Relaxed crystal structures

Ba2ZnUO6 (Fm-3m), relaxed in r2SCAN:
{"group": "Fm-3m", "cell": {"a": 8.398}, "sites": [["Ba", "8c", 0.25, 0.25, 0.25], ["Zn", "4a", 0, 0, 0], ["U", "4b", 0.5, 0.5, 0.5], ["O", "24e", 0.2523, 0, 0]]}

BaBiO3 (Fm-3m), relaxed in r2SCAN:
{"group": "Fm-3m", "cell": {"a": 8.742}, "sites": [["Ba", "8c", 0.25, 0.25, 0.25], ["Bi", "4a", 0, 0, 0], ["Bi", "4b", 0.5, 0.5, 0.5], ["O", "24e", 0.2582, 0, 0]]}

Ba2BiInO6 (Fm-3m), relaxed in r2SCAN:
{"group": "Fm-3m", "cell": {"a": 8.463}, "sites": [["Ba", "8c", 0.25, 0.25, 0.25], ["In", "4a", 0, 0, 0], ["Bi", "4b", 0.5, 0.5, 0.5], ["O", "24e", 0.253, 0, 0]]}

Ba2BiGaO6 (Fm-3m), relaxed in r2SCAN:
{"group": "Fm-3m", "cell": {"a": 8.225}, "sites": [["Ba", "8c", 0.25, 0.25, 0.25], ["Ga", "4a", 0, 0, 0], ["Bi", "4b", 0.5, 0.5, 0.5], ["O", "24e", 0.2438, 0, 0]]}

Ba2BiCoO6 (I4/mmm), relaxed in r2SCAN:
{"group": "I4/mmm", "cell": {"a": 5.934, "c": 8.022}, "sites": [["Ba", "4d", 0, 0.5, 0.25], ["Bi", "2a", 0, 0, 0], ["Co", "2b", 0, 0, 0.5], ["O", "4e", 0, 0, 0.2701], ["O", "8h", 0.2495, 0.2495, 0]]}

Ba2NiThO6 (Fm-3m), relaxed in r2SCAN:
{"group": "Fm-3m", "cell": {"a": 8.317}, "sites": [["Ba", "8c", 0.25, 0.25, 0.25], ["Ni", "4a", 0, 0, 0], ["Th", "4b", 0.5, 0.5, 0.5], ["O", "24e", 0.2286, 0, 0]]}

Ba2ThGeO6 (Fm-3m), relaxed in r2SCAN:
{"group": "Fm-3m", "cell": {"a": 8.414}, "sites": [["Ba", "8c", 0.25, 0.25, 0.25], ["Ge", "4a", 0, 0, 0], ["Th", "4b", 0.5, 0.5, 0.5], ["O", "24e", 0.2286, 0, 0]]}

Ba2BiSbO6 (Fm-3m), relaxed in r2SCAN:
{"group": "Fm-3m", "cell": {"a": 8.578}, "sites": [["Ba", "8c", 0.25, 0.25, 0.25], ["Bi", "4a", 0, 0, 0], ["Sb", "4b", 0.5, 0.5, 0.5], ["O", "24e", 0.2678, 0, 0]]}

Ba2NiThO6 (P63/mmc), relaxed in r2SCAN:
{"group": "P6_3/mmc", "cell": {"a": 5.955, "c": 19.894}, "sites": [["Ba", "2a", 0, 0, 0], ["Ba", "4f", "1/3", "2/3", 0.1479], ["Ba", "2d", "2/3", "1/3", 0.25], ["Th", "4f", "2/3", "1/3", 0.0708], ["Ni", "4e", 0, 0, 0.1876], ["O", "6g", 0.5, 0, 0], ["O", "12k", 0.8498, 0.6996, 0.1351], ["O", "6h", 0.1414, 0.2828, 0.25]]}

Ba2ThGeO6 (P63/mmc), relaxed in r2SCAN:
{"group": "P6_3/mmc", "cell": {"a": 6.021, "c": 20.148}, "sites": [["Ba", "2a", 0, 0, 0], ["Ba", "4f", "1/3", "2/3", 0.151], ["Ba", "2d", "2/3", "1/3", 0.25], ["Th", "4f", "2/3", "1/3", 0.069], ["Ge", "4e", 0, 0, 0.1845], ["O", "6g", 0.5, 0, 0], ["O", "12k", 0.8486, 0.6972, 0.1352], ["O", "6h", 0.1422, 0.2844, 0.25]]}

Ba2NiThO6 (R-3m), relaxed in r2SCAN:
{"group": "R-3m", "cell": {"a": 6.006, "c": 45.135}, "sites": [["Ba", "6c", "2/3", "1/3", 0.0214], ["Ba", "6c", "1/3", "2/3", 0.0709], ["Ba", "6c", 0, 0, 0.1305], ["Ni", "3a", 0, 0, 0], ["Ni", "6c", 0, 0, 0.0538], ["Th", "6c", "2/3", "1/3", 0.1042], ["Th", "3b", 0, 0, 0.5], ["O", "18h", 0.1411, 0.2822, 0.0261], ["O", "18h", 0.8513, 0.7026, 0.0764], ["O", "18h", 0.5004, 0.0008, 0.1346]]}

Ba2NiThO6 (C2/m), relaxed in r2SCAN:
{"group": "C2/m", "cell": {"a": 10.295, "b": 6.001, "c": 15.22, "beta": 102.15}, "sites": [["Ba", "4i", 0.693, 0, 0.0684], ["Ba", "4i", 0.4097, 0, 0.2093], ["Ba", "4i", 0.1315, 0, 0.4021], ["Ni", "2a", 0, 0, 0], ["Ni", "4i", 0.0643, 0, 0.1641], ["Th", "4i", 0.7704, 0, 0.3198], ["Th", "2d", 0, 0.5, 0.5], ["O", "4i", 0.1697, 0, 0.0739], ["O", "8j", 0.9609, 0.2095, 0.0821], ["O", "4i", 0.942, 0, 0.2411], ["O", "8j", 0.1694, 0.2236, 0.228], ["O", "4i", 0.5796, 0, 0.3697], ["O", "8j", 0.3513, 0.26, 0.4324]]}
